Relaxed structures from a DFT study of CH on Te's site in free-standing monolayer 2H-MoTe2

They can include metastable forms and reference structures, such as a clean host or a free molecule. Learned potentials proposed many of the starting structures, and made any amorphous part.

A slab (CHMo36Te71, charge +2, net moment 1 μB), relaxed in r2SCAN+rVV10:
109
Lattice="21.2375 0 0 -10.6187 18.3922 0 0 0 20" pbc="T T F"
Te 0.002 2.013 8.008
Te 3.534 2.056 8.306
Te 17.707 2.056 8.306
Te -1.816 5.151 8.268
Te 1.819 5.151 8.268
Te 0.001 8.176 8.337
Te -8.825 17.343 8.298
Te 8.827 17.343 8.298
Te 7.081 2.049 8.38
Te 10.62 2.047 8.4
Te 14.16 2.049 8.38
Te 5.327 5.113 8.361
Te 8.855 5.111 8.39
Te 12.386 5.111 8.39
Te 15.914 5.113 8.361
Te -3.549 8.197 8.361
Te 3.552 8.197 8.361
Te 7.088 8.178 8.391
Te 10.62 8.172 8.399
Te 14.152 8.178 8.391
Te -5.313 11.24 8.386
Te -1.77 11.241 8.382
Te 1.773 11.241 8.382
Te 5.315 11.24 8.386
Te 8.849 11.238 8.389
Te 12.391 11.238 8.389
Te -7.07 14.293 8.366
Te -3.533 14.304 8.386
Te 0.001 14.306 8.385
Te 3.536 14.304 8.386
Te 7.072 14.293 8.366
Te 10.62 14.294 8.359
Te -5.296 17.366 8.351
Te -1.766 17.375 8.383
Te 1.769 17.375 8.384
Te 5.299 17.366 8.351
Mo 0.001 0.096 10.017
Mo -1.619 3.012 10.019
Mo 1.622 3.012 10.019
H 0.001 4.141 9.962
Mo 3.522 0.018 10.11
Mo 17.719 0.018 10.11
Mo 5.262 3.06 10.144
Mo 15.978 3.061 10.144
Mo -3.535 6.132 10.134
Mo 0.001 6.093 10.095
Mo 3.538 6.132 10.134
Mo -8.85 15.344 10.138
Mo 8.852 15.344 10.139
Mo 7.067 0.003 10.171
Mo 14.173 0.003 10.171
Mo 8.84 3.074 10.189
Mo 12.401 3.074 10.189
Mo 7.077 6.128 10.182
Mo 10.62 6.125 10.196
Mo 14.163 6.128 10.182
Mo -5.305 9.192 10.182
Mo -1.76 9.174 10.161
Mo 1.763 9.174 10.161
Mo 5.308 9.192 10.182
Mo 8.853 9.201 10.193
Mo 12.387 9.201 10.193
Mo -7.079 12.27 10.183
Mo -3.544 12.258 10.182
Mo 0.001 12.257 10.18
Mo 3.547 12.258 10.182
Mo 7.081 12.27 10.183
Mo 10.62 12.266 10.179
Mo -5.32 15.332 10.167
Mo -1.765 15.333 10.183
Mo 1.767 15.333 10.183
Mo 5.322 15.333 10.167
Mo 0.001 18.388 10.188
C 0.002 1.969 10.717
Te 3.395 2.053 11.892
Te 17.846 2.054 11.892
Te -1.751 5.037 11.903
Te 1.754 5.037 11.903
Te 0.001 8.111 11.942
Te -5.351 17.393 11.947
Te 5.353 17.393 11.947
Te -8.903 17.453 11.883
Te 8.905 17.453 11.884
Te 7.033 2.05 11.962
Te 10.62 2.046 11.981
Te 14.207 2.05 11.962
Te 5.283 5.096 11.953
Te 8.84 5.109 11.992
Te 12.4 5.109 11.992
Te 15.958 5.096 11.953
Te -3.524 8.153 11.962
Te 3.527 8.153 11.963
Te 7.076 8.172 11.984
Te 10.62 8.174 11.992
Te 14.165 8.172 11.984
Te -5.311 11.24 11.982
Te -1.767 11.22 11.968
Te 1.77 11.22 11.968
Te 5.313 11.24 11.982
Te 8.851 11.253 11.985
Te 12.389 11.253 11.985
Te -7.096 14.333 11.965
Te -3.548 14.313 11.971
Te 0.001 14.302 11.981
Te 3.551 14.313 11.971
Te 7.099 14.333 11.966
Te 10.62 14.337 11.951
Te -1.783 17.379 11.979
Te 1.786 17.379 11.98

A slab (CHMo36Te71, charge +2, net moment 1 μB), relaxed in r2SCAN+rVV10:
109
Lattice="21.2375 0 0 -10.6187 18.3922 0 0 0 20" pbc="T T F"
Te 0 2.055 7.929
Te 3.529 2.052 8.227
Te 17.709 2.052 8.228
Te -1.772 5.121 8.194
Te 1.771 5.12 8.196
Te -8.851 17.379 8.216
Te 8.851 17.379 8.215
Te 7.08 2.052 8.274
Te 10.619 2.055 8.305
Te 14.157 2.053 8.274
Te 5.313 5.119 8.267
Te 8.848 5.118 8.299
Te 12.389 5.118 8.3
Te 15.924 5.119 8.267
Te -3.544 8.185 8.275
Te 0 8.191 8.262
Te 3.544 8.185 8.274
Te 7.083 8.184 8.293
Te 10.619 8.182 8.311
Te 14.154 8.185 8.293
Te -5.312 11.246 8.305
Te 5.312 11.246 8.304
Te 8.849 11.247 8.296
Te 12.388 11.247 8.297
Te -1.772 11.253 8.281
Te 1.772 11.253 8.281
Te -7.081 14.315 8.283
Te -3.537 14.312 8.286
Te 0 14.313 8.299
Te 3.537 14.312 8.285
Te 7.08 14.315 8.283
Te 10.619 14.305 8.259
Te -5.299 17.372 8.251
Te -1.77 17.381 8.29
Te 1.77 17.381 8.29
Te 5.298 17.372 8.25
Mo -0.002 0.199 9.929
Mo -1.589 3.009 9.925
Mo 1.59 3.006 9.925
Mo 3.53 0.003 10.02
Mo 17.709 0.001 10.02
Mo 5.285 3.069 10.049
Mo 15.951 3.07 10.049
Mo -3.509 6.112 10.045
Mo -0.002 6.094 10.007
Mo 3.51 6.113 10.045
Mo 8.876 15.361 10.05
Mo 12.361 15.36 10.05
Mo 7.061 0.012 10.075
Mo 10.618 0.003 10.093
Mo 14.176 0.013 10.075
Mo 8.832 3.074 10.094
Mo 12.405 3.074 10.094
Mo 7.068 6.141 10.088
Mo 10.618 6.131 10.103
Mo 14.169 6.142 10.089
Mo -1.772 9.203 10.071
Mo 1.771 9.202 10.07
Mo 5.308 9.185 10.091
Mo 8.843 9.208 10.102
Mo 12.394 9.208 10.103
Mo 15.929 9.185 10.091
Mo -7.089 12.279 10.093
Mo -3.532 12.274 10.091
Mo 0 12.255 10.088
Mo 3.532 12.275 10.091
Mo 7.089 12.279 10.092
Mo 10.618 12.281 10.088
Mo -5.309 15.347 10.075
Mo -1.778 15.339 10.09
Mo 1.778 15.339 10.089
Mo 5.308 15.348 10.075
C -0.001 2.044 10.978
Te 3.391 2.064 11.781
Te 17.847 2.064 11.779
Te -1.711 4.995 11.803
Te 1.71 4.994 11.801
Te 0 8.125 11.836
Te -8.93 17.489 11.795
Te 8.929 17.489 11.797
Te 7.033 2.053 11.875
Te 10.619 2.053 11.886
Te 14.204 2.053 11.876
Te 5.27 5.098 11.859
Te 8.834 5.114 11.895
Te 12.403 5.114 11.895
Te 15.966 5.098 11.859
Te -3.519 8.144 11.869
Te 3.518 8.144 11.869
Te 7.07 8.176 11.899
Te 10.618 8.182 11.898
Te 14.166 8.176 11.9
Te -5.309 11.246 11.882
Te -1.768 11.233 11.887
Te 1.768 11.233 11.886
Te 5.309 11.246 11.882
Te 8.851 11.261 11.896
Te 12.386 11.261 11.896
Te -3.551 14.322 11.887
Te 0 14.31 11.88
Te 3.55 14.322 11.887
Te 10.618 14.349 11.871
Te -7.104 14.353 11.867
Te 7.104 14.353 11.866
Te -5.35 17.401 11.862
Te -1.787 17.387 11.884
Te 1.787 17.387 11.883
Te 5.35 17.401 11.861
H 0 2.053 12.071

A slab (CHMo36Te71, charge +1), relaxed in r2SCAN+rVV10:
109
Lattice="21.2375 0 0 -10.6187 18.3922 0 0 0 20" pbc="T T F"
Te 0.011 2.049 8.039
Te 14.151 2.043 8.345
Te 17.686 2.037 8.287
Te -1.771 5.126 8.311
Te 5.306 5.107 8.347
Te 15.927 5.115 8.336
Te -0.003 8.192 8.333
Te 7.075 14.298 8.345
Te 10.623 14.301 8.337
Te -8.834 17.361 8.311
Te -5.296 17.359 8.333
Te 5.289 17.359 8.315
Te 8.837 17.363 8.287
Te 3.534 2.048 8.351
Te 7.082 2.04 8.359
Te 10.617 2.047 8.359
Te 1.771 5.103 8.352
Te 8.846 5.111 8.365
Te 12.387 5.112 8.359
Te -3.544 8.183 8.354
Te 3.538 8.179 8.358
Te 7.08 8.171 8.366
Te 10.619 8.174 8.362
Te 14.157 8.175 8.362
Te -5.314 11.237 8.363
Te -1.775 11.242 8.36
Te 1.768 11.24 8.362
Te 5.312 11.237 8.359
Te 8.851 11.237 8.358
Te 12.389 11.237 8.362
Te -7.074 14.297 8.353
Te -3.54 14.3 8.36
Te -0.004 14.303 8.356
Te 3.534 14.299 8.353
Te -1.77 17.369 8.361
Te 1.761 17.368 8.353
Mo -0.018 0.129 10.024
Mo -1.666 2.984 10.025
Mo 1.622 2.979 10.103
Mo 5.309 3.072 10.149
Mo 15.949 3.064 10.116
Mo -3.529 6.116 10.127
Mo -0.011 6.138 10.116
Mo 3.546 6.128 10.149
Mo 14.166 6.126 10.15
Mo -1.766 9.189 10.148
Mo 10.618 12.271 10.15
Mo -8.855 15.343 10.127
Mo -5.315 15.333 10.148
Mo 1.767 15.325 10.15
Mo 5.311 15.336 10.135
Mo 8.858 15.346 10.116
Mo -7.078 18.38 10.116
Mo 3.548 18.389 10.135
Mo 7.075 18.39 10.087
Mo 10.617 0.005 10.153
Mo 8.846 3.066 10.157
Mo 12.393 3.067 10.151
Mo 7.065 6.122 10.16
Mo 10.619 6.132 10.159
Mo 1.76 9.185 10.151
Mo 5.307 9.193 10.157
Mo 8.851 9.196 10.159
Mo 12.387 9.195 10.16
Mo 15.928 9.191 10.158
Mo -3.546 12.257 10.158
Mo -0.004 12.261 10.155
Mo 3.544 12.259 10.153
Mo 7.083 12.264 10.15
Mo 14.154 12.265 10.158
Mo -1.772 15.324 10.155
Mo -3.553 18.388 10.151
C -0.101 1.985 10.841
H 0.636 2.412 11.657
Te 3.496 2.029 11.882
Te 7.077 2.037 11.948
Te 10.625 2.046 11.95
Te 14.186 2.042 11.928
Te 17.781 2.035 11.867
Te -1.736 5.018 11.877
Te 1.735 5.079 11.881
Te 12.397 5.106 11.949
Te 15.948 5.092 11.931
Te -3.531 8.151 11.94
Te -0.007 8.159 11.946
Te 3.532 8.176 11.949
Te -1.773 11.233 11.948
Te 1.768 11.236 11.945
Te 5.314 11.244 11.95
Te 8.851 11.248 11.949
Te -7.095 14.324 11.941
Te -3.547 14.306 11.948
Te 3.547 14.311 11.94
Te 7.092 14.33 11.927
Te 10.614 14.33 11.931
Te -8.911 17.445 11.876
Te -5.327 17.371 11.946
Te -1.774 17.371 11.946
Te 1.779 17.374 11.94
Te 5.33 17.382 11.923
Te 8.883 17.446 11.867
Te 5.298 5.102 11.961
Te 8.847 5.108 11.953
Te 7.078 8.173 11.952
Te 10.619 8.174 11.957
Te 14.161 8.167 11.952
Te -5.314 11.237 11.954
Te 12.383 11.245 11.951
Te 0 14.305 11.95

A slab (CHMo36Te71, charge +1), relaxed in r2SCAN+rVV10:
109
Lattice="21.2375 0 0 -10.6187 18.3922 0 0 0 20" pbc="T T F"
Te 0.001 2.016 8.006
Te 3.537 2.053 8.314
Te 17.703 2.053 8.313
Te -1.816 5.149 8.272
Te 1.818 5.149 8.272
Te 0.001 8.178 8.346
Te -8.827 17.342 8.302
Te 8.829 17.343 8.302
Te 7.082 2.047 8.382
Te 10.62 2.049 8.402
Te 14.158 2.046 8.382
Te 5.327 5.115 8.365
Te 8.855 5.111 8.396
Te 12.384 5.111 8.396
Te 15.913 5.115 8.365
Te -3.551 8.196 8.366
Te 3.553 8.196 8.367
Te 7.087 8.177 8.395
Te 10.62 8.174 8.404
Te 14.152 8.177 8.395
Te -5.313 11.24 8.393
Te -1.769 11.241 8.387
Te 1.771 11.241 8.386
Te 5.315 11.24 8.393
Te 8.851 11.236 8.394
Te 12.389 11.236 8.394
Te -7.069 14.292 8.373
Te -3.535 14.302 8.389
Te 0.001 14.306 8.391
Te 3.537 14.302 8.389
Te 7.071 14.292 8.372
Te 10.62 14.294 8.36
Te -5.294 17.365 8.352
Te -1.765 17.372 8.39
Te 1.767 17.372 8.39
Te 5.296 17.365 8.352
Mo 0.002 0.106 10.02
Mo -1.617 3.009 10.022
Mo 1.618 3.009 10.022
H 0.001 4.144 9.965
Mo 3.522 0.01 10.11
Mo 17.717 0.011 10.11
Mo 5.268 3.065 10.145
Mo 15.972 3.065 10.145
Mo -3.533 6.13 10.137
Mo 0.002 6.091 10.098
Mo 3.535 6.129 10.137
Mo -8.853 15.343 10.14
Mo 8.855 15.342 10.14
Mo 7.066 0.003 10.172
Mo 10.62 0.003 10.19
Mo 14.174 0.003 10.172
Mo 8.838 3.07 10.191
Mo 12.402 3.07 10.191
Mo 7.077 6.128 10.185
Mo 10.62 6.13 10.199
Mo 14.162 6.128 10.185
Mo -5.307 9.192 10.186
Mo -1.766 9.174 10.165
Mo 1.767 9.175 10.165
Mo 5.309 9.192 10.186
Mo 8.85 9.198 10.196
Mo 12.39 9.198 10.196
Mo -7.083 12.266 10.186
Mo -3.541 12.256 10.185
Mo 0.001 12.256 10.183
Mo 3.543 12.256 10.185
Mo 7.085 12.266 10.186
Mo 10.62 12.271 10.181
Mo -5.317 15.336 10.169
Mo -1.77 15.328 10.186
Mo 1.772 15.328 10.186
Mo 5.319 15.336 10.168
C 0.001 1.977 10.728
Te 3.4 2.051 11.886
Te 17.839 2.051 11.886
Te -1.75 5.034 11.904
Te 1.752 5.034 11.904
Te 0.001 8.113 11.94
Te -5.349 17.393 11.948
Te 5.351 17.393 11.948
Te -8.904 17.452 11.882
Te 8.906 17.452 11.882
Te 7.034 2.047 11.963
Te 10.62 2.048 11.983
Te 14.206 2.047 11.963
Te 5.283 5.096 11.954
Te 8.841 5.107 11.991
Te 12.399 5.107 11.991
Te 15.956 5.097 11.954
Te -3.526 8.152 11.964
Te 3.528 8.152 11.964
Te 7.075 8.17 11.986
Te 10.62 8.176 11.994
Te 14.165 8.17 11.986
Te -5.311 11.24 11.982
Te -1.767 11.22 11.971
Te 1.769 11.22 11.971
Te 5.313 11.24 11.982
Te 8.853 11.251 11.985
Te 12.386 11.251 11.985
Te -7.095 14.332 11.962
Te -3.55 14.311 11.973
Te 0.001 14.303 11.98
Te 3.553 14.311 11.973
Te 7.097 14.332 11.962
Te 10.62 14.338 11.954
Te -1.782 17.377 11.977
Te 1.784 17.377 11.977

A slab (CHMo36Te71, charge +1), relaxed in r2SCAN+rVV10:
109
Lattice="21.2375 0 0 -10.6187 18.3922 0 0 0 20" pbc="T T F"
Te -0.002 2.041 7.939
Te 3.541 2.045 8.211
Te 17.692 2.044 8.192
Te -1.764 5.097 8.233
Te 1.769 5.106 8.223
Te -8.854 17.381 8.227
Te 8.847 17.368 8.198
Te 7.074 2.045 8.29
Te 10.62 2.047 8.301
Te 14.156 2.045 8.279
Te 5.318 5.114 8.257
Te 8.851 5.108 8.299
Te 12.382 5.111 8.296
Te 15.925 5.112 8.268
Te -3.541 8.172 8.278
Te 0.001 8.188 8.251
Te 3.539 8.169 8.289
Te 7.078 8.175 8.302
Te 10.62 8.176 8.309
Te 14.159 8.172 8.303
Te -5.311 11.24 8.304
Te -1.771 11.236 8.295
Te 1.768 11.242 8.29
Te 5.313 11.24 8.301
Te 8.849 11.234 8.297
Te 12.386 11.24 8.302
Te -7.08 14.303 8.274
Te -3.543 14.304 8.294
Te 0.001 14.306 8.297
Te 3.537 14.299 8.286
Te 7.078 14.301 8.275
Te 10.62 14.304 8.271
Te -5.298 17.366 8.253
Te -1.766 17.367 8.287
Te 1.762 17.37 8.285
Te 5.303 17.368 8.262
Mo -0.031 0.181 9.926
Mo -1.635 2.939 9.927
Mo 1.619 2.966 9.931
Mo 3.538 0.015 10.018
Mo 17.736 0.026 10.006
Mo 5.265 3.083 10.049
Mo 15.97 3.057 10.045
Mo 0.008 6.132 10.022
Mo -8.852 15.355 10.048
Mo 8.853 15.366 10.045
Mo 14.161 -0.002 10.07
Mo 8.841 3.065 10.092
Mo 12.404 3.071 10.09
Mo -3.524 6.109 10.05
Mo 3.536 6.087 10.05
Mo 7.071 6.122 10.088
Mo 10.616 6.131 10.102
Mo 14.161 6.116 10.088
Mo -5.301 9.187 10.093
Mo -1.764 9.172 10.076
Mo 1.758 9.188 10.076
Mo 5.303 9.192 10.093
Mo 8.846 9.195 10.102
Mo 12.394 9.199 10.102
Mo -7.086 12.275 10.093
Mo -3.536 12.263 10.093
Mo -0.001 12.261 10.09
Mo 3.536 12.259 10.091
Mo 7.092 12.273 10.091
Mo 10.61 12.272 10.088
Mo -5.327 15.342 10.074
Mo -1.773 15.328 10.089
Mo 1.779 15.332 10.087
Mo 5.314 15.331 10.07
Mo -3.546 18.382 10.074
Mo -0.003 18.39 10.09
C 0.01 2.054 10.967
Te 3.409 2.057 11.799
Te 17.829 2.052 11.805
Te -1.706 4.974 11.779
Te 1.715 4.985 11.792
Te 5.36 17.4 11.835
Te -8.931 17.495 11.78
Te 8.922 17.483 11.799
Te 7.03 2.047 11.858
Te 10.621 2.045 11.883
Te 14.204 2.044 11.863
Te 5.281 5.092 11.873
Te 8.838 5.103 11.892
Te 12.396 5.105 11.894
Te 15.963 5.086 11.858
Te -3.52 8.133 11.873
Te 0.002 8.13 11.865
Te 3.519 8.13 11.861
Te 7.067 8.166 11.89
Te 10.62 8.176 11.898
Te 14.169 8.162 11.89
Te -5.31 11.241 11.885
Te -1.768 11.219 11.879
Te 1.766 11.226 11.883
Te 5.312 11.243 11.884
Te 8.85 11.249 11.894
Te 12.383 11.255 11.891
Te -7.103 14.343 11.874
Te -3.557 14.317 11.879
Te 0.003 14.308 11.882
Te 3.553 14.312 11.881
Te 7.101 14.343 11.867
Te 10.617 14.351 11.854
Te -5.349 17.396 11.858
Te -1.781 17.374 11.884
Te 1.781 17.377 11.882
H -0.001 2.048 12.061

A slab (CHMo36Te71, charge +1, net moment 2 μB), relaxed in r2SCAN+rVV10:
109
Lattice="21.2375 0 0 -10.6187 18.3922 0 0 0 20" pbc="T T F"
Te 0.005 2.047 7.932
Te 3.542 2.046 8.218
Te 17.706 2.045 8.218
Te -1.762 5.11 8.217
Te 1.773 5.11 8.217
Te -8.844 17.376 8.217
Te 8.855 17.377 8.218
Te 7.084 2.047 8.28
Te 10.623 2.05 8.305
Te 14.163 2.047 8.28
Te 5.318 5.114 8.267
Te 8.855 5.113 8.3
Te 12.393 5.113 8.3
Te 15.93 5.114 8.267
Te -3.535 8.177 8.281
Te 0.005 8.19 8.256
Te 3.545 8.177 8.281
Te 7.086 8.177 8.3
Te 10.624 8.178 8.313
Te 14.163 8.178 8.3
Te -5.307 11.241 8.306
Te -1.766 11.245 8.289
Te 1.776 11.245 8.289
Te 5.317 11.241 8.306
Te 8.855 11.242 8.3
Te 12.393 11.242 8.3
Te -7.074 14.308 8.281
Te -3.533 14.306 8.289
Te 0.005 14.308 8.3
Te 3.543 14.305 8.289
Te 7.084 14.308 8.281
Te 10.624 14.304 8.267
Te -5.293 17.367 8.255
Te -1.762 17.373 8.289
Te 1.772 17.373 8.289
Te 5.303 17.367 8.254
Mo 0.006 0.191 9.928
Mo -1.601 2.976 9.928
Mo 1.612 2.975 9.928
Mo 3.534 0.008 10.017
Mo 17.711 0.007 10.017
Mo 5.284 3.068 10.05
Mo 15.964 3.068 10.049
Mo -3.517 6.106 10.05
Mo 0.005 6.121 10.017
Mo 3.529 6.107 10.05
Mo -8.86 15.358 10.05
Mo 8.869 15.357 10.05
Mo 7.073 0.003 10.075
Mo 14.174 0.001 10.074
Mo 8.839 3.071 10.093
Mo 12.408 3.071 10.093
Mo 7.075 6.128 10.089
Mo 10.624 6.128 10.103
Mo 14.173 6.128 10.089
Mo -5.299 9.186 10.093
Mo -1.759 9.191 10.075
Mo 1.769 9.19 10.075
Mo 5.309 9.185 10.093
Mo 8.849 9.202 10.103
Mo 12.399 9.202 10.103
Mo -7.083 12.276 10.093
Mo -3.529 12.267 10.093
Mo 0.005 12.256 10.09
Mo 3.54 12.267 10.092
Mo 7.094 12.276 10.093
Mo 10.624 12.276 10.089
Mo -5.308 15.34 10.075
Mo -1.772 15.334 10.09
Mo 1.782 15.334 10.089
Mo 5.318 15.34 10.074
Mo 0.005 18.39 10.092
C 0.005 2.047 10.974
Te 3.406 2.057 11.79
Te 17.842 2.057 11.789
Te -1.704 4.986 11.791
Te 1.715 4.986 11.791
Te -8.923 17.488 11.791
Te 8.933 17.489 11.79
Te 7.039 2.048 11.869
Te 10.624 2.048 11.883
Te 14.209 2.047 11.868
Te 5.279 5.092 11.864
Te 8.842 5.108 11.894
Te 12.407 5.108 11.894
Te 15.969 5.091 11.863
Te -3.512 8.137 11.869
Te 0.005 8.13 11.854
Te 3.523 8.137 11.869
Te 7.075 8.168 11.894
Te 10.624 8.177 11.896
Te 14.174 8.168 11.894
Te -5.305 11.242 11.883
Te -1.763 11.228 11.884
Te 1.773 11.227 11.884
Te 5.315 11.242 11.883
Te 8.857 11.256 11.894
Te 12.391 11.256 11.894
Te -7.098 14.347 11.868
Te -3.547 14.317 11.884
Te 0.005 14.308 11.88
Te 3.557 14.317 11.883
Te 7.107 14.347 11.868
Te 10.624 14.349 11.864
Te -5.345 17.397 11.855
Te -1.779 17.38 11.883
Te 1.789 17.38 11.883
Te 5.354 17.396 11.855
H 0.004 2.046 12.068

A slab (CHMo36Te71, net moment 1 μB), relaxed in r2SCAN+rVV10:
109
Lattice="21.2375 0 0 -10.6187 18.3922 0 0 0 20" pbc="T T F"
Te -0.001 2.043 7.944
Te 3.538 2.044 8.223
Te 17.697 2.042 8.209
Te -1.764 5.103 8.231
Te 1.769 5.107 8.222
Te -8.85 17.378 8.23
Te 8.846 17.37 8.209
Te 7.075 2.045 8.293
Te 10.62 2.046 8.306
Te 14.157 2.044 8.286
Te 5.315 5.112 8.265
Te 8.849 5.108 8.307
Te 12.385 5.11 8.304
Te 15.927 5.11 8.272
Te -3.54 8.173 8.284
Te 0.001 8.188 8.255
Te 3.538 8.17 8.293
Te 7.078 8.175 8.307
Te 10.619 8.175 8.314
Te 14.159 8.173 8.308
Te -5.311 11.239 8.306
Te -1.771 11.239 8.299
Te 1.77 11.243 8.296
Te 5.312 11.239 8.306
Te 8.848 11.237 8.304
Te 12.388 11.241 8.309
Te -7.08 14.306 8.284
Te -3.54 14.304 8.3
Te 0.001 14.305 8.3
Te 3.537 14.3 8.294
Te 7.08 14.304 8.286
Te 10.619 14.304 8.273
Te -5.296 17.364 8.255
Te -1.767 17.369 8.295
Te 1.764 17.37 8.294
Te 5.3 17.365 8.263
Mo -0.021 0.178 9.93
Mo -1.627 2.956 9.931
Mo 1.614 2.976 9.934
Mo 3.543 0.007 10.022
Mo 17.721 0.014 10.014
Mo 0.008 6.129 10.022
Mo 10.617 -0.001 10.095
Mo 14.165 -0.001 10.076
Mo 5.272 3.079 10.054
Mo 8.842 3.062 10.096
Mo 12.401 3.067 10.095
Mo 15.965 3.059 10.051
Mo -3.525 6.107 10.053
Mo 3.532 6.09 10.054
Mo 7.066 6.123 10.092
Mo 10.618 6.13 10.105
Mo 14.166 6.119 10.092
Mo -5.301 9.188 10.096
Mo -1.762 9.178 10.078
Mo 1.757 9.189 10.078
Mo 5.303 9.192 10.096
Mo 8.848 9.196 10.106
Mo 12.392 9.198 10.106
Mo -7.082 12.273 10.096
Mo -3.539 12.261 10.096
Mo 0.001 12.26 10.093
Mo 3.539 12.261 10.095
Mo 7.087 12.271 10.095
Mo 10.612 12.275 10.092
Mo -5.321 15.343 10.078
Mo -1.77 15.328 10.093
Mo 1.776 15.33 10.092
Mo 5.312 15.333 10.076
Mo -8.861 15.352 10.053
Mo 8.862 15.362 10.051
Mo -3.552 18.385 10.078
C 0.006 2.046 10.964
Te 3.406 2.055 11.795
Te 17.833 2.051 11.799
Te -1.706 4.98 11.783
Te 1.713 4.987 11.795
Te 5.355 17.397 11.847
Te -8.928 17.491 11.784
Te 8.923 17.484 11.798
Te 7.031 2.046 11.864
Te 10.621 2.044 11.888
Te 14.204 2.044 11.867
Te 5.277 5.09 11.874
Te 8.836 5.103 11.892
Te 12.399 5.104 11.894
Te 15.965 5.086 11.862
Te -3.518 8.133 11.872
Te 0.001 8.129 11.863
Te 3.517 8.131 11.863
Te 7.067 8.166 11.892
Te 10.619 8.175 11.9
Te 14.17 8.164 11.891
Te -5.31 11.239 11.889
Te -1.768 11.222 11.88
Te 1.768 11.226 11.884
Te 5.311 11.241 11.888
Te 8.85 11.251 11.895
Te 12.385 11.255 11.891
Te -7.104 14.344 11.872
Te -3.554 14.315 11.88
Te 0.002 14.306 11.887
Te 3.552 14.312 11.884
Te 7.103 14.345 11.867
Te 10.617 14.349 11.863
Te -5.347 17.394 11.863
Te -1.782 17.375 11.884
Te 1.782 17.377 11.883
H 0 2.044 12.056

A slab (CHMo36Te71, net moment 1 μB), relaxed in r2SCAN+rVV10:
109
Lattice="21.2375 0 0 -10.6187 18.3922 0 0 0 20" pbc="T T F"
Te -0.001 2.049 7.943
Te 3.531 2.046 8.23
Te 17.706 2.046 8.229
Te -1.769 5.114 8.207
Te 1.769 5.114 8.206
Te -8.85 17.376 8.221
Te 8.849 17.375 8.22
Te 7.078 2.048 8.282
Te 10.618 2.049 8.303
Te 14.159 2.048 8.281
Te 5.311 5.113 8.269
Te 8.847 5.112 8.306
Te 12.389 5.113 8.306
Te 15.927 5.113 8.27
Te -3.541 8.178 8.283
Te 0 8.188 8.261
Te 3.541 8.178 8.284
Te 7.081 8.18 8.301
Te 10.618 8.177 8.31
Te 14.156 8.18 8.301
Te -5.311 11.241 8.302
Te -1.773 11.248 8.291
Te 1.772 11.248 8.291
Te 5.311 11.242 8.302
Te 8.848 11.244 8.304
Te 12.389 11.244 8.304
Te -7.083 14.312 8.29
Te -3.537 14.307 8.293
Te 0 14.308 8.297
Te 3.536 14.307 8.293
Te 7.082 14.312 8.291
Te 10.618 14.303 8.262
Te -5.298 17.366 8.253
Te -1.77 17.375 8.297
Te 1.769 17.375 8.297
Te 5.297 17.366 8.253
Mo -0.002 0.183 9.932
Mo -1.605 2.999 9.93
Mo 1.604 3 9.93
Mo -3.516 6.105 10.048
Mo 0 6.106 10.012
Mo 3.516 6.103 10.048
Mo -7.084 18.389 10.02
Mo 7.084 18.389 10.02
Mo 7.058 0.006 10.076
Mo 10.618 0.004 10.093
Mo 14.178 0.006 10.076
Mo 5.282 3.069 10.051
Mo 8.838 3.064 10.094
Mo 12.399 3.065 10.094
Mo 15.954 3.067 10.051
Mo 7.064 6.134 10.089
Mo 10.618 6.132 10.103
Mo 14.173 6.134 10.089
Mo -5.306 9.189 10.092
Mo -1.766 9.193 10.073
Mo 1.764 9.194 10.073
Mo 5.305 9.189 10.092
Mo 8.848 9.2 10.102
Mo 12.389 9.201 10.102
Mo -7.08 12.273 10.093
Mo -3.54 12.266 10.092
Mo 0 12.259 10.089
Mo 3.539 12.266 10.092
Mo 7.08 12.273 10.093
Mo 10.618 12.28 10.089
Mo -5.31 15.346 10.076
Mo -1.771 15.33 10.09
Mo 1.77 15.33 10.09
Mo 5.308 15.345 10.076
Mo 8.88 15.358 10.051
Mo 12.357 15.357 10.051
C 0 2.04 10.963
Te 3.397 2.056 11.782
Te 17.84 2.056 11.781
Te -1.709 4.992 11.797
Te 1.709 4.992 11.798
Te 0 8.125 11.844
Te -8.927 17.485 11.792
Te 8.925 17.484 11.794
Te 7.033 2.049 11.869
Te 10.619 2.047 11.887
Te 14.204 2.049 11.87
Te 5.271 5.093 11.861
Te 8.834 5.108 11.888
Te 12.403 5.108 11.888
Te 15.966 5.092 11.86
Te -3.518 8.138 11.864
Te 3.517 8.138 11.863
Te 7.07 8.172 11.892
Te 10.618 8.177 11.898
Te 14.167 8.172 11.892
Te -5.309 11.242 11.885
Te -1.77 11.229 11.88
Te 1.769 11.23 11.88
Te 5.309 11.242 11.885
Te 8.85 11.257 11.889
Te 12.387 11.257 11.889
Te -7.106 14.35 11.861
Te -3.551 14.317 11.881
Te 0 14.306 11.884
Te 3.55 14.317 11.881
Te 7.105 14.35 11.86
Te 10.618 14.346 11.871
Te -5.349 17.395 11.861
Te -1.786 17.381 11.877
Te 1.786 17.381 11.877
Te 5.349 17.396 11.86
H 0 2.048 12.057
